Relaxed surfaces of BaRb5CsZr4Bi4O18 (P2/m)

Miller indices refer to the conventional cell with roughly a = 10.4 Å, b = 6.0 Å, c = 10.8 Å, beta = 109.0°. A slab's termination, or an adsorbate's site, needn't be the most stable one. Unless it was free, the lattice is the bulk crystal's, which may come from another functional.

A (001) slab (4 Ba, 16 Bi, 4 Cs, 72 O, 20 Rb and 16 Zr atoms), relaxed in r2SCAN:
132
Lattice="10.4137 0 0 0 12.0288 0 0 0 36.8292" pbc="T T F"
Cs 6.945 0 8.395
Bi 0.106 0 9.782
Bi 5.158 3.078 9.805
Bi 0.02 6.014 9.811
Bi 5.158 8.951 9.805
O 8.657 0 10.651
O 6.1 1.456 10.665
O 6.1 10.573 10.665
O 3.462 2.995 10.92
Rb 8.685 3.033 10.943
O 0.867 4.534 10.94
O 6.08 4.516 10.892
O 8.715 6.014 10.907
O 0.867 7.494 10.94
O 6.08 7.513 10.892
O 3.462 9.033 10.92
Rb 8.685 8.996 10.943
Rb 3.477 0 11.003
O 0.844 1.475 10.965
Rb 3.471 6.014 11.012
O 0.844 10.553 10.965
Zr 6.928 0 12.143
Zr 6.933 6.014 12.141
Zr 1.754 3.021 12.174
Zr 1.754 9.008 12.174
O 7.879 1.468 13.2
O 7.879 10.561 13.2
Ba 0.012 0 13.3
O 5.214 0 13.271
O 0.005 3.011 13.296
Rb 5.207 3.011 13.307
O 7.877 4.539 13.281
O 5.205 6.014 13.348
Ba 10.412 6.014 13.307
O 7.877 7.49 13.281
O 0.005 9.018 13.296
Rb 5.207 9.018 13.307
O 2.544 1.47 13.359
O 2.543 4.542 13.367
O 2.543 7.487 13.367
O 2.544 10.558 13.359
Zr 8.671 3.018 14.425
Zr 8.671 9.011 14.425
Zr 3.478 0 14.462
Zr 3.499 6.014 14.474
Rb 6.951 0 15.59
O 9.564 1.468 15.627
Rb 6.949 6.014 15.613
O 9.564 10.561 15.627
Rb 1.73 3.01 15.663
O 6.958 2.985 15.665
O 9.568 4.531 15.65
O 9.568 7.498 15.65
Rb 1.73 9.019 15.663
O 6.958 9.044 15.665
O 1.74 0 15.826
O 4.33 1.464 15.832
O 4.33 10.565 15.832
O 4.324 4.539 15.859
O 1.738 6.014 15.862
O 4.324 7.489 15.859
Bi 10.344 0 16.799
Bi 5.28 2.995 16.799
Bi 10.34 6.014 16.817
Bi 5.28 9.034 16.799
Cs 3.436 0 18.413
Cs 3.451 6.014 18.417
Bi 6.96 0 20.012
Bi 1.607 3.019 20.03
Bi 6.956 6.014 20.03
Bi 1.607 9.01 20.03
O 5.149 0 20.968
O 2.563 1.475 20.97
O 2.556 4.55 20.997
O 5.147 6.014 21.004
O 2.556 7.479 20.997
O 2.563 10.554 20.97
Rb 10.352 0 21.216
O 7.732 1.483 21.179
Rb 5.157 3.005 21.166
O 10.342 3.03 21.164
O 7.736 4.547 21.202
Rb 10.349 6.014 21.24
O 7.736 7.482 21.202
Rb 5.157 9.024 21.166
O 10.342 8.999 21.164
O 7.732 10.545 21.179
Zr 3.387 0 22.355
Zr 8.629 2.996 22.404
Zr 3.408 6.014 22.367
Zr 8.629 9.032 22.404
O 1.682 0 23.481
Ba 6.889 0 23.522
O 4.344 1.472 23.463
O 9.423 1.475 23.548
Rb 1.68 3.003 23.523
O 6.882 3.004 23.533
O 4.343 4.544 23.47
Ba 6.874 6.014 23.529
O 4.343 7.485 23.47
Rb 1.68 9.025 23.523
O 6.882 9.025 23.533
O 4.344 10.556 23.463
O 9.423 10.554 23.548
O 9.421 4.547 23.629
O 1.673 6.014 23.558
O 9.421 7.482 23.629
Zr 10.367 0 24.689
Zr 5.133 2.994 24.656
Zr 10.372 6.014 24.686
Zr 5.133 9.035 24.656
Rb 3.415 0 25.817
Rb 3.409 6.014 25.826
O 8.585 0 25.922
O 0.807 1.498 25.937
O 6.019 1.48 25.89
O 3.425 3.019 25.909
Rb 8.615 2.981 25.886
O 6.042 4.539 25.864
O 6.042 7.49 25.864
O 3.425 9.01 25.909
Rb 8.615 9.047 25.886
O 0.807 10.531 25.937
O 6.019 10.549 25.89
O 0.786 4.559 26.165
O 8.644 6.014 26.179
O 0.786 7.47 26.165
Bi 6.866 0 27.018
Bi 1.729 2.937 27.025
Bi 6.78 6.014 27.047
Bi 1.729 9.092 27.025
Cs 10.356 6.014 28.434

A (010) slab (2 Ba, 8 Bi, 2 Cs, 36 O, 10 Rb and 8 Zr atoms), relaxed in r2SCAN with the first 27 atoms held:
66
Lattice="10.4137 0 0 -3.5272 10.2246 0 0 0 28.415" pbc="T T F"
O 0 0 12.672
Rb 5.207 0 12.672
Zr 8.665 1.118 12.672
Rb 1.725 2.368 12.672
O 6.953 2.356 12.672
Bi 5.279 3.496 12.672
Bi 1.608 6.728 12.672
O -0.066 7.869 12.672
Rb 5.162 7.857 12.672
Zr -1.778 9.106 12.672
O 2.54 0.071 14.208
O 9.557 2.334 14.204
O 4.327 2.544 14.211
O 2.56 7.681 14.211
O -2.671 7.891 14.204
O 4.347 10.153 14.208
Ba 0 0 15.679
O 5.207 0 15.679
Zr 3.486 1.167 15.679
Rb 6.945 2.293 15.679
O 1.734 2.545 15.679
Bi -0.079 3.504 15.679
Cs 3.443 5.112 15.679
Bi 6.966 6.721 15.679
O 5.152 7.68 15.679
Rb -0.059 7.931 15.679
Zr 3.4 9.058 15.679
Cs 0.83 0.172 6.223
O 7.646 8.018 7.998
O 2.654 0.343 8.228
O -0.663 2.113 8.183
O 4.897 8.315 9
Rb -0.301 7.98 9.245
Bi 6.574 6.988 9.308
O 5.365 0.082 9.377
Bi 0.042 3.426 9.543
Rb 7.053 2.438 9.598
Ba 0.122 0.078 9.742
Zr 3.431 1.158 9.754
O 1.883 2.545 9.848
Zr 3.297 9.092 9.917
O 7.506 7.928 10.95
O 4.552 2.496 11.026
O 2.502 7.691 11.043
O 9.571 2.318 11.097
O -0.932 10.207 11.124
O 4.316 10.193 11.12
O 2.367 0.135 17.035
O 4.467 10.209 16.982
O 2.559 7.712 17.084
O -0.682 2.295 17.203
O 7.647 7.9 17.188
O 4.46 2.276 17.285
O 7.333 2.891 18.368
Zr 8.542 1.09 18.483
Bi 1.385 6.631 18.493
Zr -1.687 9.364 18.671
Rb 1.793 2.526 18.833
O -0.198 7.949 18.809
O 10.21 0.028 18.914
Rb 4.875 7.868 18.903
Bi 5.555 2.196 19.1
O 6.86 0.533 19.557
O 2.601 0.255 19.97
O 2.518 6.97 20.073
Rb 1.311 9.251 20.982

A (100) slab (2 Ba, 8 Bi, 2 Cs, 36 O, 10 Rb and 8 Zr atoms), relaxed in r2SCAN with the first 39 atoms held:
66
Lattice="6.0144 0 0 0 10.8159 0 0 0 36.1141" pbc="T T F"
O 1.472 0.761 13.083
O 4.543 0.761 13.083
O 0 8.975 13.128
Rb 3.007 9.14 13.062
Rb 0 3.299 13.19
O 3.007 3.356 13.162
Zr 0 0.034 14.335
Bi 3.007 4.98 14.373
O 0 1.698 15.581
Rb 3.007 1.698 15.581
O 1.469 4.39 15.584
O 4.546 4.39 15.584
Cs 0 7.106 15.581
O 1.469 9.822 15.579
O 4.546 9.822 15.579
Zr 0 3.362 16.827
Bi 3.007 9.232 16.79
O 3.007 0.04 18
Rb 0 0.097 17.973
O 0 5.236 18.034
O 1.472 2.635 18.08
O 4.543 2.635 18.08
Rb 3.007 5.072 18.101
Zr 3.007 1.769 19.215
Bi 0 6.734 19.436
O 1.475 0.911 20.455
O 4.539 0.911 20.455
Ba 0 3.396 20.504
O 3.007 3.396 20.504
O 1.475 5.882 20.552
O 4.539 5.882 20.552
Bi 0 0.058 21.571
Zr 3.007 5.024 21.792
Rb 3.007 1.72 22.906
O 1.472 4.157 22.928
O 4.543 4.157 22.928
O 0 1.556 22.973
Rb 0 6.695 23.034
O 3.007 6.752 23.007
Rb 2.905 1.206 7.804
O 2.706 9.333 8.008
O 6.007 1.622 8.404
Bi 6.004 3.285 9.494
Zr 3.04 8.969 9.753
O 4.947 8.446 10.301
O 2.961 10.751 10.645
Ba 0.012 0.164 10.723
O 1.483 2.518 10.752
O 4.546 2.477 10.764
O 1.753 7.847 10.874
Bi 5.98 7.429 11.742
Zr 3.003 1.713 11.906
Bi 3.004 8.503 24.03
Zr 0 3.361 24.205
O 4.505 8.022 25.324
O 1.472 2.456 25.413
O 4.545 2.457 25.416
O 0 5.122 25.404
O 1.533 8.007 25.355
Rb 3.007 5.068 25.465
Cs 0.001 10.727 25.834
Zr 6.014 6.944 26.189
Bi 3.007 1.923 26.732
O 3.006 3.545 27.854
O 5.998 6.777 27.996
Rb 6.007 4.072 28.326

A (211) slab (4 Ba, 16 Bi, 4 Cs, 72 O, 20 Rb and 16 Zr atoms), relaxed in r2SCAN with the first 45 atoms held:
132
Lattice="12.3756 0 0 -2.8778 15.6479 0 0 0 29.6036" pbc="T T F"
O 9.487 0.033 12.428
Bi 2.891 6.261 12.628
Zr 9.482 6.411 12.799
O 1.471 4.886 13.073
Rb 0.048 12.726 13.066
O 7.844 4.944 13.164
O 10.833 4.898 13.185
O 9.548 12.836 13.181
Rb 6.615 12.81 13.298
Zr -0.039 3.468 13.489
Bi 6.535 3.496 13.795
O 1.455 1.971 13.872
O 10.914 2.043 13.993
O 0.2 9.84 13.968
Cs 3.287 9.867 13.993
O 6.375 9.893 14.017
Rb 9.475 9.867 13.993
O 7.997 2.114 14.113
Bi 2.918 0.589 14.19
Zr 9.492 0.617 14.497
Rb -0.04 6.924 14.688
O 9.403 6.898 14.804
O -1.269 14.79 14.821
O 8.118 14.835 14.8
Rb 6.527 7.007 14.919
O 5.103 14.848 14.912
Zr 9.468 13.322 15.187
Bi 3.684 13.473 15.357
O -0.034 4.053 15.557
Ba 9.453 4.086 15.646
O 4.947 11.889 15.633
O 8.014 11.91 15.646
O 6.564 4.118 15.735
O -1.295 11.93 15.66
Bi -0.032 10.346 15.935
Zr 6.559 10.497 16.106
Rb 0.003 1.164 16.373
O -1.451 8.971 16.38
O 9.503 1.274 16.488
O 4.921 9.03 16.471
O 7.91 8.984 16.492
Rb 6.57 1.247 16.605
Zr 9.414 7.554 16.795
Bi 3.612 7.582 17.102
O 10.908 6.057 17.179
Rb 0.779 7.987 7.466
O 2.774 6.293 7.584
Bi 3.242 1.251 7.956
O 10.819 6.64 8.193
Rb 9.578 14.401 8.24
O 3.816 3.279 8.334
O -0.061 14.37 8.424
Bi 9.471 5.255 8.643
O 2.321 11.091 8.692
Zr 2.791 4.907 8.81
O 1.337 1.325 8.853
O 10.575 3.531 9.001
Ba -0.153 11.534 8.991
O 1.018 4.119 9.112
O 9.697 11.657 9.183
Zr -0.164 2.529 9.565
O 4.108 0.81 9.761
Rb 9.559 8.751 9.782
O 11.044 0.758 9.921
O -0.072 9.017 9.919
Zr 0.362 14.695 10.313
Bi 6.63 15.131 10.433
Cs 6.353 5.76 10.528
Bi 3.009 11.662 10.467
Rb -0.144 6.05 10.63
O 3.337 5.566 10.718
O 9.298 5.765 10.697
O 1.71 13.309 10.69
O 7.98 13.646 10.805
O -1.418 13.699 10.77
Zr 9.491 12.156 11.097
Rb 2.956 2.725 11.366
O -0.002 2.758 11.529
O -1.325 10.823 11.545
Rb 9.368 2.931 11.606
O 8.03 10.729 11.605
O 1.703 10.637 11.684
Zr 0.06 9.271 11.847
Bi 6.594 9.371 12.028
O 1.566 7.755 12.316
O 7.8 7.753 12.326
O 0.013 15.635 12.255
O 10.881 7.828 12.374
Ba 9.489 15.563 12.357
Rb 6.689 14.049 17.226
O 7.987 6.191 17.316
Cs 0.214 13.883 17.331
O 5.027 6.187 17.449
O 9.555 13.886 17.36
O 3.418 13.975 17.395
Bi 0.067 4.739 17.464
Zr 6.58 4.665 17.869
Rb 9.545 11.018 17.948
O 8.168 3.332 18.11
O 6.367 11.081 18.125
O 11.212 3.271 18.222
Rb 3.321 11.099 18.206
O 5.247 3.087 18.468
Zr 9.592 1.93 18.599
O 0.176 11.516 18.849
Ba 6.603 7.994 18.904
O 8.105 0.34 18.982
Bi 3.845 1.671 18.995
O 9.377 8.167 19.003
O 11.181 0.4 19.107
O 3.637 8.215 19.076
Zr 3.889 14.66 19.214
Bi 9.418 14.367 19.345
O 6.669 5.438 19.673
O 5.212 0.137 19.785
Rb 9.472 5.268 19.761
O 7.812 13.175 19.945
Zr 6.414 11.621 19.983
O 4.895 13.156 20.071
O 9.56 2.338 20.515
Rb 4.02 5.301 20.522
O 7.985 10.303 20.498
O 3.121 2.571 20.603
O 5.087 10.276 20.722
Rb 6.842 2.729 20.8
Bi 9.565 9.041 20.838
Bi -0.006 11.092 20.781
Cs 0.12 2.548 20.917
Zr 3.497 9.038 20.919
O 1.671 9.933 20.978
Rb 6.626 15.37 21.383
O 3.765 7.612 22.025

A (21-1) slab (3 Ba, 12 Bi, 3 Cs, 54 O, 15 Rb and 12 Zr atoms), relaxed in r2SCAN with the first 35 atoms held:
99
Lattice="12.3756 0 0 -3.5618 13.2459 0 0 0 29.1193" pbc="T T F"
Bi 3 10.346 12.474
Zr 8.784 10.525 12.615
Rb 5.931 12.438 13.028
O 8.864 12.552 12.996
O 4.303 5.931 13.109
O 1.314 5.95 13.063
O 7.317 6.045 13.116
Rb -0.636 12.674 13.099
Zr 0.039 1.33 13.547
Bi 5.84 1.638 13.558
O 0.034 3.427 14.022
Ba 2.923 3.517 14.05
O -1.979 10.125 14.03
O 7.33 10.14 14.05
O 5.812 3.607 14.078
O 4.263 10.154 14.07
Bi 0.005 5.396 14.541
Zr 5.807 5.704 14.553
O 10.904 0.989 14.984
O 1.543 1.102 14.991
O 4.531 1.083 15.037
Rb 2.92 7.606 15.001
O 5.796 7.727 15.104
Rb 8.729 7.842 15.072
Zr 5.875 9.755 15.485
Bi -0.716 9.933 15.626
O 1.468 5.152 15.938
O 4.384 5.275 16.003
O -0.484 11.924 16.028
Cs 2.603 11.898 16.003
O 5.691 11.872 15.978
Rb 8.791 11.898 16.003
O 7.301 5.399 16.068
Bi 9.485 0.617 16.38
Zr 2.893 0.796 16.522
O -1.968 11.5 8.083
O 7.072 11.324 8.21
Ba 12.078 0.091 8.61
Zr 5.847 7.157 9.022
O 5.634 8.999 9.007
Rb 8.952 9.398 8.964
O 10.972 2.376 9.136
Rb 2.64 8.857 9.172
O 2.401 0.697 9.569
Bi -0.73 11.815 9.59
Zr 6.034 11.115 9.796
O 4.398 6.552 10.006
O 7.433 6.638 10.017
O 6.064 13.101 10.149
O 1.392 6.693 10.247
Bi 9.619 1.907 10.546
Rb -0.05 4.216 10.848
Zr 2.889 2.168 10.87
O 2.894 4.146 10.917
O 4.21 10.759 10.867
O -1.948 10.93 11.046
O 7.375 10.562 11.112
Rb 5.779 4.358 11.284
Zr 2.717 6.26 11.555
Bi 8.746 6.383 11.731
O 4.545 1.763 11.884
Cs -0.32 8.422 11.86
O 2.857 8.364 11.993
O 10.982 1.767 12.053
O 9.022 8.347 12.091
O 1.61 1.849 12.21
Rb 5.797 8.371 12.283
O 2.957 2.798 16.71
O 4.276 9.446 16.848
Rb -0.043 2.792 16.921
O 7.299 9.622 17.019
Rb 5.977 2.868 17.142
O -2.136 9.484 17.05
Bi 8.848 5.437 17.526
Zr 2.942 4.743 17.564
O 1.298 0.389 17.786
O 10.79 0.073 17.897
O 2.898 6.832 17.872
O 4.33 0.552 18.017
Ba 5.693 6.657 18.182
Zr 8.721 9.404 18.278
O 7.313 0.089 18.43
O 8.51 7.414 18.463
Bi 3.039 8.802 18.464
O 4.435 4.559 18.737
O 7.805 4.422 18.839
Rb 5.608 11.2 18.944
O 1.505 3.836 19.033
Zr 0.016 0.065 19.155
O 8.716 11.179 19.329
Bi 2.012 12.637 19.263
O 11.419 1.973 19.581
O 4.645 8.601 19.634
Rb 3.902 2.481 20.165
Cs 8.353 2.027 20.321
Bi 0.52 2.948 20.603
O 1.244 0.922 20.678
O 5.435 0.434 20.991
Rb -0.472 12.61 21.871
